Relaxed structures from a DFT study of these cases:
- an O vacancy near the interface of amorphous HfO2 on amorphous InGaZn4O7
- an O vacancy with added Cl near the interface of amorphous HfO2 on amorphous InGaZn4O7

They can include metastable forms and reference structures, such as a clean host or a free molecule. Learned potentials proposed many of the starting structures, and made any amorphous part.

A periodic cell (ClGa11Hf40In11O156Zn44, charge +1), relaxed in r2SCAN:
263
Lattice="11 0 0 0 11 0 0 0 26.5684" pbc="T T T"
O 4.39 8.613 0.14
O 10.945 7.117 0.558
O 2.953 6.47 0.658
In 1.478 2.517 0.844
O 6.774 8.97 0.914
O 9.714 9.499 0.874
Zn 7.338 7.111 1.119
Zn 0.153 10.787 1.052
O 6.176 5.551 1.315
Zn 5.902 1.796 1.43
Zn 2.86 8.364 1.447
O 1.294 4.477 1.476
O 1.866 9.966 1.461
O 5.174 10.98 1.525
In 7.987 10.515 1.584
O 10.859 1.575 2.016
Zn 4.425 6.009 1.966
Zn 3.327 0.057 2.144
Zn 10.164 7.93 2.18
O 7.797 1.446 2.307
O 2.63 1.857 2.471
Zn 5.54 9.145 2.506
O 5.395 3.248 2.575
O 8.899 4.127 2.674
Zn 6.925 4.365 2.693
Ga 9.3 2.363 2.764
O 8.421 7.262 2.789
O 4.245 7.8 2.869
Zn 1.474 5.177 3.219
O 3.453 5.423 3.615
O 0.113 6.502 3.65
O 7.051 9.959 3.579
Zn 0.987 1.841 3.704
In 3.734 3.215 3.733
O 10.267 9.17 3.903
O 3.997 10.575 3.998
In 9.042 5.712 4.116
Zn 5.791 0.242 4.37
O 1.72 3.523 4.437
O 9.959 1.874 4.504
Zn 8.209 8.689 4.452
O 7.087 4.888 4.619
Ga 3.638 7.057 4.587
O 2.199 8.348 4.57
Zn 10.146 10.939 4.696
Ga 0.411 7.95 4.758
O 5.031 2.062 5.024
O 1.28 0.296 5.074
Ga 2.745 10.029 5.156
Zn 6.367 3.366 5.466
O 8.265 7.2 5.679
O 5.048 7.384 5.723
Zn 1.044 4.689 5.904
O 10.043 4.96 5.859
Zn 9.56 3.066 6.085
Zn 6.524 6.142 6.091
O 8.899 10.389 6.084
O 2.369 6.085 6.278
O 6.012 10.85 6.381
Ga 1.189 1.352 6.618
O 0.09 7.926 6.562
O 7.767 2.431 6.715
Zn 5.37 8.991 6.745
Zn 4.671 1.308 6.754
Ga 7.7 0.516 6.902
O 0.454 2.989 6.906
O 5.357 4.505 6.882
O 3.308 9.503 6.874
In 9.463 6.563 7.316
Zn 10.21 9.556 7.328
O 2.852 1.139 7.398
Zn 3.71 5.292 7.465
Zn 1.988 7.641 7.544
O 0.119 0.28 7.681
O 7.622 5.529 8
In 6.585 3.649 8.419
O 6.352 8.358 8.372
Ga 2.665 10.458 8.446
O 5.227 2.02 8.497
O 7.735 0.295 8.716
Zn 0.644 3.897 8.679
O 10.697 5.585 8.723
O 9.443 8.392 8.744
O 1.484 9.07 8.83
O 2.604 4.132 8.861
O 3.502 6.883 8.855
Zn 3.31 2.344 9.2
Ga 0.231 0.92 9.406
Zn 5.77 0.509 9.535
Zn 4.62 8.358 9.465
In 6.7 6.463 9.62
O 4.199 10.257 9.581
In 7.772 9.348 9.727
O 2.025 0.757 9.824
O 10.671 2.598 9.759
O 5.335 4.871 10.068
In 10.98 8.952 10.301
Zn 8.289 1.349 10.439
O 7.343 3.086 10.419
In 3.262 5.475 10.434
Ga 10.261 5.933 10.448
O 10.095 10.883 10.371
O 8.415 6.148 10.868
O 5.979 7.959 10.895
O 4.024 2.089 11.049
O 6.916 10.937 11.011
O 0.504 7.118 11.097
Zn 5.52 3.33 11.378
O 8.892 8.901 11.519
In 3.333 10.971 11.507
Zn 8.377 4.281 11.585
Zn 10.843 2.66 11.686
O 10.374 4.551 11.688
O 1.573 9.773 11.91
O 2.214 4.546 12.037
O 3.636 6.794 12.137
Zn 2.026 7.932 12.208
O 9.179 1.628 12.308
Zn 9.509 10.639 12.258
Zn 2.654 2.635 12.389
Zn 8.277 7.383 12.551
Ga 5.089 7.824 12.607
O 4.661 9.653 12.586
Zn 6.522 10.245 12.705
O 0.937 1.806 12.995
Zn 0.485 5.435 13.069
O 5.033 3.924 13.235
O 6.516 6.929 13.405
O 3.612 0.906 13.455
O 8.162 4.167 13.522
Zn 3.352 5.115 13.601
Cl 6.626 1.504 13.669
Zn 1.108 10.833 13.695
O 1.383 7.054 13.801
Ga 8.737 2.477 13.924
O 9.531 6.702 13.894
O 10.21 9.965 13.916
Zn 6.412 5.01 13.977
O 7.211 9.427 14.258
O 2.736 3.201 14.403
Zn 10.782 8.106 14.363
O 10.788 4.261 14.585
Zn 4.068 10.226 14.56
O 4.527 8.135 14.709
Hf 4.481 2.299 14.771
O 2.197 9.611 14.839
Hf 0.896 2.606 15.038
O 9.692 1.742 15.279
Hf 9.224 5.321 15.372
Hf 8.767 10.168 15.422
O 3.074 5.701 15.46
Hf 2.58 7.66 15.459
Hf 6.475 7.788 15.531
O 1.14 0.752 15.579
O 7.201 5.843 15.613
O 4.724 0.683 16.008
O 4.976 3.742 16.097
O 8.176 3.729 16.202
O 0.664 7.871 16.198
O 8.484 8.277 16.153
O 7.607 0.508 16.4
O 10.297 9.945 16.645
O 1.723 3.286 16.798
Hf 1.365 10.246 16.907
O 5.368 6.6 17.025
O 5.908 9.132 16.974
Hf 3.292 4.622 17.183
O 9.802 5.994 17.159
O 2.934 8.793 17.188
Hf 8.739 2.075 17.28
Hf 6.569 4.71 17.402
Hf 5.877 0.092 17.617
Hf 10.165 7.98 17.553
O 1.964 0.694 18.11
O 10.208 3.488 18.122
Hf 4.488 7.946 18.204
O 10.201 1 18.277
O 7.241 2.916 18.346
O 2.943 6.266 18.32
Hf 0.897 2.288 18.54
O 4.854 4.31 18.52
O 7.653 5.805 18.734
O 0.379 9.371 18.687
O 7.559 0.377 18.893
O 8.755 8.684 18.919
O 4.771 9.921 18.934
O 5.11 1.515 19.191
O 2.303 3.829 19.181
Hf 9.533 5.107 19.211
O 0.231 6.818 19.284
Hf 9.378 10.61 19.575
O 5.63 7.448 19.844
Hf 4.183 3.249 20.101
Hf 1.809 5.682 20.104
Hf 7.199 2.013 20.322
Hf 7.657 7.724 20.318
O 8.621 3.658 20.424
Hf 1.093 8.812 20.441
O 0.626 2.013 20.539
Hf 4.364 10.995 20.536
O 2.74 7.568 20.638
O 2.405 10.337 20.583
O 8.978 1.14 20.826
O 10.929 4.679 20.754
O 8.959 6.417 20.943
O 5.887 3.429 21.115
O 10.875 10.37 21.071
O 3.338 1.685 21.178
O 3.534 4.978 21.201
O 8.344 9.537 21.275
O 6.177 0.518 21.397
Hf 10.001 2.75 21.591
Hf 4.683 7.395 21.689
Hf 1.587 0.745 21.867
O 4.705 9.465 21.877
O 10.945 7.984 22.07
O 6.703 8.006 22.176
O 1.39 5.934 22.323
Hf 10.191 5.906 22.491
O 5.738 5.893 22.633
O 7.836 2.532 22.674
Hf 6.576 10.059 22.729
O 1.705 3.217 22.94
Hf 9.886 9.878 22.871
O 10.828 1.153 22.963
Hf 6.535 4.08 22.983
O 1.617 9.713 23.006
O 10.284 3.949 23.222
Hf 2.92 4.65 23.151
O 8.262 5.495 23.446
O 3.565 7.31 23.374
Hf 1.529 7.699 23.481
O 4.612 3.485 23.63
O 8.277 10.895 23.559
O 2.377 0.978 23.792
O 8.833 8.273 23.789
Hf 7.101 7.088 24.107
O 5.72 0.594 24.216
Hf 0.519 2.468 24.508
O 10.941 6.719 24.486
O 6.043 8.895 24.51
Hf 7.747 1.513 24.662
O 2.439 5.688 24.849
O 10.774 9.684 24.754
Hf 4.063 1.884 24.857
Zn 9.128 4.15 24.922
O 7.178 3.585 24.978
Hf 1.842 10.427 25.019
O 9.533 2.096 25.124
O 5.592 6.11 25.251
O 2.134 8.408 25.299
Hf 3.907 7.16 25.477
O 2.392 2.925 25.572
Hf 9.841 8.104 25.657
O 3.664 0.031 25.779
O 10.975 4.109 25.752
O 8.18 7.005 25.917
O 0.817 0.888 26.052
Hf 5.555 10.181 26.074
O 7.279 0.387 26.314
Zn 5.905 4.402 26.275
O 5.112 2.601 26.378
Hf 1.087 5.647 26.413

A periodic cell (ClGa11Hf40In11O156Zn44, charge +1), relaxed in HSE06:
263
Lattice="11 0 0 0 11 0 0 0 26.5684" pbc="T T T"
O 4.401 8.63 0.109
O 2.959 6.492 0.635
O 10.952 7.127 0.556
In 1.468 2.543 0.838
O 6.784 8.983 0.897
O 9.72 9.511 0.882
Zn 0.161 10.807 1.038
Zn 7.342 7.119 1.109
O 6.172 5.562 1.308
Zn 5.91 1.815 1.408
Zn 2.857 8.394 1.376
O 5.174 0.002 1.482
O 1.311 4.501 1.465
O 1.867 9.989 1.476
In 7.991 10.527 1.553
Zn 4.417 6.033 1.941
O 10.869 1.603 2.005
Zn 3.331 0.1 2.119
Zn 10.181 7.937 2.188
O 7.817 1.45 2.271
O 2.627 1.891 2.458
Zn 5.544 9.203 2.473
O 5.389 3.253 2.568
Ga 9.304 2.372 2.748
O 8.89 4.132 2.692
Zn 6.911 4.382 2.694
O 8.437 7.26 2.792
O 4.251 7.847 2.821
Zn 1.493 5.201 3.212
O 3.471 5.474 3.628
O 7.067 9.976 3.561
Zn 0.993 1.864 3.702
In 3.735 3.237 3.719
O 0.124 6.51 3.671
O 10.294 9.167 3.923
O 4.018 10.585 3.954
In 9.036 5.715 4.119
Zn 5.802 0.251 4.384
O 1.732 3.546 4.422
Zn 8.217 8.673 4.41
O 9.964 1.878 4.481
Ga 3.711 7.145 4.511
O 7.073 4.906 4.612
O 2.225 8.354 4.672
Zn 10.158 10.944 4.692
Ga 0.427 7.945 4.784
O 5.007 2.099 5.024
O 1.303 0.329 5.091
Ga 2.777 10.074 5.139
Zn 6.351 3.394 5.494
O 8.251 7.209 5.691
O 5.057 7.45 5.71
Zn 1.007 4.645 5.91
O 10.011 4.963 5.857
Zn 9.546 3.066 6.063
Zn 6.499 6.171 6.061
O 8.927 10.44 6.098
O 2.294 5.995 6.382
O 6.072 10.909 6.381
O 0.039 7.901 6.574
Ga 1.173 1.348 6.654
Zn 4.652 1.309 6.741
O 7.764 2.476 6.71
Zn 5.412 9.043 6.777
O 3.465 9.728 6.827
Ga 7.739 0.58 6.911
O 0.406 2.969 6.923
O 5.374 4.565 6.899
In 9.439 6.542 7.318
Zn 10.176 9.544 7.324
O 2.835 1.238 7.438
Zn 3.688 5.249 7.513
Zn 1.901 7.47 7.592
O 0.165 0.226 7.723
O 7.63 5.562 8.074
In 6.564 3.704 8.445
O 6.379 8.421 8.437
Ga 2.711 10.496 8.411
O 5.24 2.062 8.464
O 7.852 0.364 8.717
Zn 0.611 3.89 8.709
O 10.696 5.612 8.745
O 1.622 9.02 8.721
O 9.5 8.411 8.824
O 2.573 4.12 8.918
O 3.486 6.842 8.902
Zn 3.291 2.336 9.211
Ga 0.22 0.881 9.445
Zn 5.733 0.54 9.476
Zn 4.585 8.35 9.477
O 4.205 10.259 9.569
In 6.692 6.496 9.668
In 7.835 9.445 9.691
O 2.015 0.687 9.836
O 10.668 2.552 9.778
O 5.327 4.865 10.073
In 0.226 8.974 10.204
O 7.331 3.167 10.437
O 10.172 10.732 10.416
Zn 8.178 1.416 10.495
In 3.281 5.442 10.476
Ga 10.232 5.989 10.457
O 6.81 0.036 10.947
O 8.408 6.209 10.91
O 5.817 7.852 10.927
O 4.015 2.062 11.04
O 0.421 7.193 11.149
Zn 5.505 3.31 11.384
In 3.417 10.934 11.512
Zn 8.378 4.333 11.618
Zn 10.823 2.678 11.7
O 10.371 4.579 11.666
O 8.398 9.066 11.706
O 1.658 9.736 11.889
O 2.2 4.5 12.048
O 3.581 6.723 12.214
O 9.17 1.613 12.278
Zn 2.007 7.897 12.284
Zn 9.523 10.613 12.254
Zn 2.649 2.587 12.402
Zn 6.666 9.997 12.546
Zn 8.232 7.363 12.614
O 4.713 9.616 12.612
Ga 5.027 7.764 12.664
O 0.915 1.794 12.997
Zn 0.484 5.393 13.093
O 5.039 3.872 13.249
O 3.606 0.88 13.444
O 6.467 6.883 13.448
O 8.157 4.135 13.54
Zn 3.343 5.06 13.623
Cl 6.637 1.404 13.671
Zn 1.132 10.806 13.697
O 1.342 7.02 13.847
Ga 8.685 2.426 13.905
O 9.493 6.685 13.933
O 10.2 9.93 13.907
Zn 6.407 4.967 14.022
O 7.159 9.397 14.329
O 2.737 3.151 14.426
Zn 10.757 8.079 14.401
Zn 4.104 10.188 14.547
O 10.79 4.255 14.606
O 4.502 8.089 14.734
Hf 4.494 2.259 14.763
O 2.211 9.58 14.844
Hf 0.879 2.578 15.033
O 9.666 1.744 15.265
Hf 9.223 5.297 15.413
Hf 8.737 10.141 15.418
O 3.05 5.671 15.471
Hf 2.568 7.632 15.491
O 1.12 0.724 15.563
O 7.205 5.827 15.645
Hf 6.465 7.767 15.55
O 4.732 0.657 16.007
O 4.971 3.715 16.089
O 8.163 3.724 16.224
O 0.658 7.882 16.227
O 8.484 8.258 16.18
O 7.605 0.485 16.415
O 10.28 9.934 16.63
O 1.694 3.26 16.797
Hf 1.347 10.23 16.901
O 5.355 6.573 17.044
O 5.89 9.102 16.996
Hf 3.276 4.578 17.174
O 9.816 5.992 17.2
O 2.917 8.77 17.21
Hf 8.728 2.058 17.274
Hf 6.548 4.689 17.409
Hf 5.873 0.067 17.624
Hf 10.146 7.992 17.562
O 1.94 0.686 18.093
O 10.194 3.47 18.114
Hf 4.479 7.929 18.215
O 10.182 0.996 18.277
O 7.231 2.888 18.347
O 2.929 6.228 18.3
Hf 0.883 2.275 18.538
O 4.834 4.269 18.512
O 7.632 5.774 18.741
O 0.329 9.414 18.69
O 7.55 0.352 18.902
O 8.742 8.68 18.928
O 4.764 9.903 18.938
O 5.102 1.49 19.196
O 2.3 3.804 19.171
Hf 9.49 5.061 19.218
O 0.306 6.91 19.345
Hf 9.382 10.6 19.574
O 5.642 7.447 19.848
Hf 4.171 3.225 20.101
Hf 1.832 5.682 20.081
Hf 7.187 1.984 20.317
Hf 7.658 7.719 20.324
O 8.612 3.632 20.42
Hf 1.076 8.768 20.411
O 0.618 1.999 20.542
Hf 4.354 10.975 20.534
O 2.775 7.564 20.601
O 2.401 10.307 20.572
O 10.926 4.683 20.726
O 8.972 1.123 20.825
O 8.974 6.407 20.916
O 5.881 3.409 21.106
O 10.877 10.345 21.073
O 3.323 1.658 21.17
O 3.53 4.963 21.181
O 8.348 9.525 21.282
O 6.167 0.503 21.396
Hf 9.993 2.723 21.592
Hf 4.687 7.407 21.683
Hf 1.577 0.707 21.848
O 4.711 9.46 21.886
O 10.941 7.986 22.084
O 6.708 8 22.175
O 1.395 5.954 22.305
Hf 10.213 5.894 22.455
O 5.727 5.892 22.628
O 7.836 2.527 22.665
Hf 6.582 10.055 22.728
Hf 9.881 9.869 22.866
O 10.834 1.157 22.952
O 1.726 3.263 22.97
Hf 6.538 4.082 22.96
O 1.627 9.718 23.008
Hf 2.944 4.685 23.139
O 10.291 3.95 23.199
O 8.268 5.505 23.413
O 3.551 7.3 23.357
Hf 1.517 7.706 23.487
O 4.617 3.496 23.621
O 8.279 10.897 23.553
O 2.359 0.997 23.777
O 8.826 8.289 23.803
Hf 7.112 7.085 24.103
O 5.729 0.593 24.211
Hf 0.539 2.474 24.494
O 10.944 6.72 24.49
O 6.044 8.892 24.495
Hf 7.754 1.522 24.643
O 10.786 9.67 24.745
Hf 4.058 1.898 24.844
O 2.445 5.705 24.845
O 7.186 3.597 24.95
Zn 9.142 4.15 24.896
Hf 1.844 10.441 24.999
O 9.539 2.112 25.101
O 5.595 6.125 25.242
O 2.145 8.422 25.292
Hf 3.915 7.177 25.453
O 2.404 2.917 25.587
O 3.668 0.039 25.744
O 10.995 4.109 25.745
Hf 9.844 8.106 25.655
O 8.192 6.995 25.912
O 0.822 0.897 26.039
Hf 5.565 10.197 26.047
O 7.292 0.391 26.293
O 5.128 2.61 26.35
Zn 5.915 4.415 26.251
Hf 1.09 5.658 26.397
